Relaxed surfaces of NiPGe (P21/c)

Miller indices refer to the conventional cell with roughly a = 5.8 Å, b = 5.7 Å, c = 5.8 Å, beta = 114.0°. A slab's termination, or an adsorbate's site, needn't be the most stable one. Unless it was free, the lattice is the bulk crystal's, which may come from another functional.

A (100) slab (12 Ge, 12 Ni and 12 P atoms), relaxed in r2SCAN:
36
Lattice="5.7841 0 0 0 5.8756 0 0 0 27.5999" pbc="T T F"
Ge 3.71 1.586 7.165
Ge 4.966 4.524 7.165
Ni 0.055 2.412 7.586
Ni 2.837 5.35 7.586
P 0.79 0.333 7.667
P 2.102 3.271 7.667
P 3.657 0.127 9.516
P 5.019 3.065 9.516
Ni 5.718 0.95 9.756
Ni 2.958 3.888 9.756
Ge 2.112 1.714 10.401
Ge 0.78 4.652 10.401
Ge 5.021 1.396 12.057
Ge 3.655 4.333 12.057
Ni 2.815 2.152 12.685
Ni 0.077 5.09 12.685
P 2.139 0.048 12.976
P 0.754 2.986 12.976
P 3.646 2.893 14.624
P 5.031 5.83 14.624
Ni 2.969 0.789 14.915
Ni 5.707 3.727 14.915
Ge 0.763 1.545 15.543
Ge 2.129 4.483 15.543
Ge 3.672 1.226 17.199
Ge 5.004 4.164 17.199
Ni 0.066 1.991 17.844
Ni 2.826 4.929 17.844
P 2.127 2.814 18.084
P 0.765 5.752 18.084
P 4.994 2.608 19.933
P 3.682 5.546 19.933
Ni 5.729 0.529 20.014
Ni 2.947 3.467 20.014
Ge 2.074 1.355 20.435
Ge 0.818 4.293 20.435
